Relaxed structures: Fm-3m TiC(100) on P21/c Ba3As14(001)

10 cells of TiC(100) on 1 of Ba3As14(001), with [01-3] along [100]; the film is strained by +0.6% and +0.0% in the plane and +0.1% along its normal. The learned potential PET-MAD placed the film on the substrate, for up to three pairs of terminations. DFT then relaxed up to 6 Å on each side of the interface, with the rest of the substrate held and the rest of the film rigid, and the same atoms of each slab alone.

The interface (70 As, 15 Ba, 60 C and 60 Ti atoms), relaxed in r2SCAN+rVV10:
205
Lattice="6.8782 0 0 0 13.6813 0 0 0 53.76" pbc="T T F"
As 2.938 2.394 7.123
As 4.128 0.272 7.445
As 4.498 4.131 7.373
As 6.38 0.873 7.732
As 6.065 3.023 8.819
As 2.968 1.213 9.414
Ba 2.201 4.527 9.69
As 4.574 2.401 10.685
Ba 0.149 0.08 10.857
As 2.186 11.069 11.156
As 3.774 12.559 12.143
As 0.848 3.049 12.273
As 6.142 4.858 12.299
Ba 4.745 9.083 12.477
As 2.92 6.112 12.662
As 0.65 6.886 12.743
As 0.808 10.695 13.12
As 2.565 3.901 13.725
As 2.634 0.049 14.061
As 0.395 12.864 14.164
As 4.06 11.727 14.537
Ba 5.495 2.136 14.647
As 2.517 9.876 14.612
As 6.44 5.762 14.654
As 1.138 4.287 15.672
Ba 3.391 6.841 15.932
As 5.644 9.394 16.191
As 0.342 7.919 17.209
Ba 1.287 11.545 17.216
As 2.722 1.954 17.326
As 4.265 3.805 17.251
As 6.387 0.817 17.699
As 4.148 13.632 17.802
As 4.247 9.832 18.15
As 5.991 2.991 18.747
As 6.089 6.791 19.094
As 3.85 7.658 19.198
As 0.637 8.795 19.571
As 5.972 10.646 19.646
As 3.017 1.078 19.688
Ba 2.072 4.705 19.681
As 4.593 2.554 20.706
Ba 6.846 0 20.965
As 2.221 11.128 21.225
Ba 4.742 8.977 22.25
As 3.797 12.603 22.243
As 0.842 3.035 22.285
As 6.177 4.887 22.36
As 2.964 6.024 22.733
As 0.725 6.89 22.836
As 0.824 10.69 23.183
As 2.567 3.85 23.781
As 2.666 0.049 24.128
As 0.427 12.864 24.231
As 4.092 11.727 24.605
Ba 5.527 2.136 24.714
As 6.472 5.762 24.721
As 2.549 9.876 24.679
As 1.17 4.287 25.739
Ba 3.423 6.841 25.999
As 5.676 9.394 26.259
As 4.297 3.805 27.318
As 0.374 7.919 27.276
Ba 1.319 11.545 27.284
As 2.754 1.954 27.393
As 6.419 0.817 27.766
As 4.169 13.672 27.933
As 4.244 9.731 28.234
As 6.032 2.996 28.787
As 6.147 6.736 29.143
As 3.882 7.518 29.261
Ba 2.091 4.599 29.546
As 0.666 8.787 29.631
As 5.925 10.562 29.745
As 3.08 1.162 29.824
As 4.691 2.669 30.784
As 2.281 11.185 30.95
Ba 6.78 13.67 30.94
As 3.748 12.74 32.059
Ba 5.005 8.603 32.418
As 0.806 10.726 32.839
As 2.533 0.86 33.171
As 1.788 8.66 33.896
As 0.657 13.116 33.943
As 4.462 11.412 33.99
C 4.913 7.605 35.741
C 3.53 11.734 35.723
Ti 2.868 0.192 35.844
C 6.276 3.533 35.834
C 3.535 4.882 35.82
C 0.778 6.221 35.816
C 2.153 8.963 35.812
C 6.3 10.338 35.843
C 0.777 13.123 35.846
C 4.916 0.833 35.861
C 2.141 2.195 35.85
Ti 4.22 2.865 35.944
Ti 1.463 4.206 35.946
Ti 5.599 5.555 35.933
Ti 2.86 6.87 35.932
Ti 0.059 8.261 35.911
Ti 4.242 9.613 35.934
Ti 1.423 11.008 35.874
Ti 0.062 1.552 35.968
Ti 5.595 12.495 35.955
C 2.841 0.103 37.978
Ti 4.895 0.8 38.045
C 0.092 1.478 38.006
Ti 2.156 2.16 38.041
C 4.214 2.846 38.009
C 1.464 4.208 38.013
Ti 3.531 4.886 38.048
C 5.594 5.577 38.001
Ti 0.775 6.252 38.04
C 2.846 6.936 37.987
C 0.089 8.299 37.994
Ti 2.143 8.979 38.005
C 4.212 9.673 37.975
Ti 6.277 10.361 38.019
C 1.466 11.045 37.951
Ti 3.535 11.736 37.994
C 5.583 12.42 38.007
Ti 0.799 13.107 38.022
Ti 6.278 3.535 38.058
Ti 4.906 7.61 38.052
C 2.155 8.997 40.147
C 3.529 11.725 40.142
Ti 2.84 0.099 40.17
C 4.904 0.784 40.163
Ti 0.09 1.468 40.178
C 2.152 2.151 40.163
Ti 4.215 2.838 40.183
C 6.279 3.523 40.163
Ti 1.467 4.207 40.177
C 3.527 4.891 40.162
Ti 5.592 5.575 40.184
C 0.78 6.26 40.16
Ti 2.839 6.943 40.177
C 4.902 7.628 40.15
Ti 0.092 8.315 40.169
Ti 4.209 9.681 40.171
C 6.283 10.364 40.151
Ti 1.467 11.047 40.159
Ti 5.589 12.412 40.169
C 0.781 13.095 40.15
C 2.841 0.1 42.328
Ti 4.904 0.787 42.321
C 0.089 1.468 42.328
Ti 2.152 2.155 42.321
C 4.216 2.837 42.328
Ti 6.279 3.523 42.321
C 1.465 4.205 42.328
Ti 3.528 4.891 42.321
C 5.592 5.573 42.328
Ti 0.777 6.259 42.321
C 2.841 6.941 42.328
Ti 4.904 7.627 42.321
C 0.089 8.309 42.328
Ti 2.152 8.995 42.321
C 4.216 9.677 42.328
Ti 6.279 10.364 42.321
C 1.465 11.046 42.328
Ti 3.528 11.732 42.321
C 5.592 12.414 42.328
Ti 0.777 13.1 42.321
Ti 2.84 0.103 44.464
C 4.902 0.785 44.479
Ti 0.089 1.471 44.464
C 2.151 2.153 44.479
Ti 4.216 2.839 44.464
C 6.278 3.522 44.479
Ti 1.464 4.207 44.464
C 3.527 4.89 44.479
Ti 5.591 5.575 44.464
C 0.775 6.258 44.479
Ti 2.84 6.943 44.464
C 4.902 7.626 44.479
Ti 0.089 8.312 44.464
C 2.151 8.994 44.479
Ti 4.216 9.68 44.464
C 6.278 10.362 44.479
Ti 1.464 11.048 44.464
C 3.527 11.73 44.479
Ti 5.591 12.416 44.464
C 0.775 13.098 44.479
Ti 4.903 0.786 46.55
Ti 2.152 2.155 46.55
Ti 6.279 3.523 46.55
Ti 3.528 4.891 46.55
Ti 0.776 6.259 46.55
Ti 4.903 7.627 46.55
Ti 2.152 8.995 46.55
Ti 6.279 10.363 46.55
Ti 3.528 11.732 46.55
Ti 0.776 13.1 46.55
C 2.84 0.102 46.648
C 0.089 1.47 46.648
C 4.216 2.838 46.648
C 1.464 4.207 46.648
C 5.591 5.575 46.648
C 2.84 6.943 46.648
C 0.089 8.311 46.648
C 4.216 9.679 46.648
C 1.464 11.047 46.648
C 5.591 12.415 46.648

The strained slab of Fm-3m TiC(100) alone (60 C and 60 Ti atoms), relaxed in r2SCAN+rVV10:
120
Lattice="6.8782 0 0 0 13.6813 0 0 0 24" pbc="T T F"
C 4.913 0.775 6.588
C 2.161 2.143 6.588
C 6.288 3.511 6.588
C 3.537 4.879 6.588
C 0.786 6.247 6.588
C 4.913 7.615 6.588
C 2.161 8.983 6.588
C 6.288 10.352 6.588
C 3.537 11.72 6.588
C 0.786 13.088 6.588
Ti 2.849 0.091 6.684
Ti 0.098 1.459 6.684
Ti 4.225 2.827 6.684
Ti 1.474 4.195 6.684
Ti 5.601 5.564 6.684
Ti 2.849 6.932 6.684
Ti 0.098 8.3 6.684
Ti 4.225 9.668 6.684
Ti 1.474 11.036 6.684
Ti 5.601 12.404 6.684
C 2.849 0.091 8.755
Ti 4.913 0.775 8.783
C 0.098 1.459 8.755
Ti 2.162 2.143 8.783
C 4.225 2.827 8.755
Ti 6.288 3.511 8.783
C 1.474 4.195 8.755
Ti 3.537 4.879 8.783
C 5.601 5.563 8.755
Ti 0.786 6.247 8.783
C 2.849 6.931 8.755
Ti 4.913 7.615 8.783
C 0.098 8.299 8.755
Ti 2.162 8.983 8.783
C 4.225 9.668 8.755
Ti 6.288 10.352 8.783
C 1.474 11.036 8.755
Ti 3.537 11.72 8.783
C 5.601 12.404 8.755
Ti 0.786 13.088 8.783
Ti 2.849 0.09 10.928
C 4.913 0.774 10.912
Ti 0.098 1.458 10.928
C 2.162 2.143 10.912
Ti 4.225 2.826 10.928
C 6.288 3.511 10.912
Ti 1.474 4.194 10.928
C 3.537 4.879 10.912
Ti 5.601 5.562 10.928
C 0.786 6.247 10.912
Ti 2.849 6.931 10.928
C 4.913 7.615 10.912
Ti 0.098 8.299 10.928
C 2.162 8.983 10.912
Ti 4.225 9.667 10.928
C 6.288 10.351 10.912
Ti 1.474 11.035 10.928
C 3.537 11.719 10.912
Ti 5.601 12.403 10.928
C 0.786 13.088 10.912
C 2.85 0.089 13.085
Ti 4.913 0.775 13.078
C 0.099 1.457 13.085
Ti 2.162 2.143 13.078
C 4.226 2.825 13.085
Ti 6.289 3.511 13.078
C 1.474 4.193 13.085
Ti 3.537 4.879 13.078
C 5.601 5.561 13.085
Ti 0.786 6.247 13.078
C 2.85 6.929 13.085
Ti 4.913 7.616 13.078
C 0.099 8.297 13.085
Ti 2.162 8.984 13.078
C 4.226 9.666 13.085
Ti 6.289 10.352 13.078
C 1.474 11.034 13.085
Ti 3.537 11.72 13.078
C 5.601 12.402 13.085
Ti 0.786 13.088 13.078
Ti 2.849 0.091 15.221
C 4.912 0.773 15.236
Ti 0.098 1.459 15.221
C 2.16 2.142 15.236
Ti 4.225 2.827 15.221
C 6.287 3.51 15.236
Ti 1.474 4.196 15.221
C 3.536 4.878 15.236
Ti 5.601 5.564 15.221
C 0.785 6.246 15.236
Ti 2.849 6.932 15.221
C 4.912 7.614 15.236
Ti 0.098 8.3 15.221
C 2.16 8.982 15.236
Ti 4.225 9.668 15.221
C 6.287 10.351 15.236
Ti 1.474 11.036 15.221
C 3.536 11.719 15.236
Ti 5.601 12.404 15.221
C 0.785 13.087 15.236
Ti 4.913 0.775 17.307
Ti 2.161 2.143 17.307
Ti 6.288 3.511 17.307
Ti 3.537 4.879 17.307
Ti 0.786 6.247 17.307
Ti 4.913 7.615 17.307
Ti 2.161 8.983 17.307
Ti 6.288 10.352 17.307
Ti 3.537 11.72 17.307
Ti 0.786 13.088 17.307
C 2.849 0.09 17.405
C 0.098 1.459 17.405
C 4.225 2.827 17.405
C 1.474 4.195 17.405
C 5.601 5.563 17.405
C 2.849 6.931 17.405
C 0.098 8.299 17.405
C 4.225 9.667 17.405
C 1.474 11.036 17.405
C 5.601 12.404 17.405
